Relaxed surfaces of Sr3Te2Sb2MgCd (R3m)

Miller indices refer to the conventional cell with roughly a = 4.7 Å, c = 46.6 Å. A slab's termination, or an adsorbate's site, needn't be the most stable one. Unless it was free, the lattice is the bulk crystal's, which may come from another functional.

A (10-17) slab (3 Cd, 3 Mg, 6 Sb, 9 Sr and 6 Te atoms), relaxed in r2SCAN+rVV10 with the first 9 atoms held:
27
Lattice="4.7103 0 0 -2.3552 18.2155 0 0 0 24.5563" pbc="T T F"
Cd 2.355 9.608 11.178
Sb 0 11.111 11.852
Sr 2.355 13.514 11.974
Te 0 15.862 12.13
Sr 0 -0.002 12.283
Te 2.355 2.351 12.436
Sr 0 4.701 12.591
Sb 2.355 7.111 12.708
Mg 0 8.621 13.378
Cd 0 7.551 8.285
Sb 2.355 9.054 8.314
Sr 0.001 11.443 8.601
Te 2.356 13.764 8.6
Te -0.001 0.213 8.91
Sr 0 16.087 8.883
Sr 2.355 2.528 9.154
Sb 0.001 4.915 9.183
Mg 2.355 6.374 9.943
Cd 0 11.889 14.6
Sr 0.001 15.695 15.395
Sb 2.354 13.311 15.47
Sr 2.355 2.14 15.683
Te 2.356 18.015 15.654
Te -0.001 4.468 15.97
Sr 2.354 6.794 15.975
Sb 0.001 9.217 16.214
Mg 2.355 10.689 16.369

A (11-20) slab (5 Cd, 5 Mg, 10 Sb, 15 Sr and 10 Te atoms), relaxed in r2SCAN+rVV10:
45
Lattice="8.1586 0 0 2.7195 15.5309 0 0 0 24.8207" pbc="T T F"
Sb 2.837 9.629 7.487
Te 2.678 1.925 7.646
Sb 8.064 5.889 7.58
Te 8.208 13.614 7.639
Sr 0.005 0.001 7.883
Sr 5.329 3.862 7.873
Mg 2.515 6.871 7.946
Sr 5.582 11.656 7.856
Cd 8.385 8.666 8.049
Sr 9.514 11.657 9.936
Te 6.789 1.946 10.046
Sr 1.369 3.851 9.973
Mg 6.827 6.73 10.019
Cd 3.99 8.858 9.979
Te 4.094 13.572 10.026
Sr 6.802 15.524 9.954
Sb 4.08 5.86 10.077
Sb 6.759 9.695 10.112
Te 2.698 1.904 12.41
Sr 5.389 3.848 12.41
Sb 8.143 5.822 12.41
Mg 2.677 6.814 12.41
Cd 8.207 8.736 12.41
Sb 2.728 9.726 12.41
Sr 5.473 11.712 12.41
Te 8.187 13.607 12.41
Sr 2.721 15.516 12.41
Sb 4.08 5.86 14.743
Sb 6.759 9.695 14.709
Te 6.789 1.946 14.774
Sr 1.369 3.851 14.848
Mg 6.827 6.73 14.801
Cd 3.99 8.858 14.842
Te 4.094 13.572 14.794
Sr 9.514 11.657 14.884
Sr 6.802 15.524 14.867
Cd 8.385 8.666 16.772
Sr 0.005 0.001 16.937
Sr 5.329 3.862 16.948
Mg 2.515 6.871 16.874
Sr 5.582 11.656 16.965
Te 2.678 1.925 17.175
Sb 8.064 5.889 17.241
Te 8.208 13.614 17.182
Sb 2.837 9.629 17.334

A (1 0 -1 10) slab (4 Cd, 4 Mg, 8 Sb, 12 Sr and 8 Te atoms), relaxed in r2SCAN+rVV10 with the first 18 atoms held:
36
Lattice="4.7103 0 0 0 20.6422 0 0 0 26.1582" pbc="T T F"
Sb 2.355 7.081 10.769
Sr 0 4.686 11.059
Mg 0 8.682 11.175
Te 2.355 2.344 11.303
Sr 0 -0.001 11.548
Te 2.355 18.297 11.793
Cd 0 11.972 11.909
Sr 0 15.956 12.036
Sb 2.355 13.567 12.32
Sb 0 9.768 13.838
Sr 2.355 7.373 14.129
Mg 2.355 11.369 14.244
Te 0 5.031 14.372
Sr 2.355 2.686 14.618
Te 0 0.342 14.862
Cd 2.355 14.659 14.978
Sr 2.355 18.643 15.105
Sb 0 16.254 15.389
Sb 0 4.362 7.696
Sr 2.355 2.007 8.025
Mg 2.355 5.647 8.217
Te 0 20.267 8.198
Sr 2.355 18.018 8.548
Te 0 15.637 8.676
Sr 2.355 13.411 9.041
Sb 0 10.981 9.148
Cd 2.355 9.509 9.341
Mg 0 13.899 16.936
Sb 2.355 12.414 16.982
Sr 0 9.964 17.126
Te 2.355 7.726 17.486
Sr 0 5.345 17.612
Cd 0 17.813 17.827
Te 2.355 3.089 17.969
Sr 0 0.724 18.122
Sb 2.355 19.017 18.564

A (0001) slab (1 Cd, 1 Mg, 2 Sb, 3 Sr and 2 Te atoms), relaxed in r2SCAN+rVV10 with the first 3 atoms held:
9
Lattice="4.7103 0 0 -2.3552 4.0793 0 0 0 28.939" pbc="T T F"
Te 0 0 12.535
Sr 0 2.72 14.46
Te 2.355 1.36 16.386
Cd 0 0 8
Sb 0 2.72 8.535
Sr 2.355 1.36 10.615
Sr 0 0 18.308
Sb 0 2.72 20.421
Mg 2.355 1.36 21.002
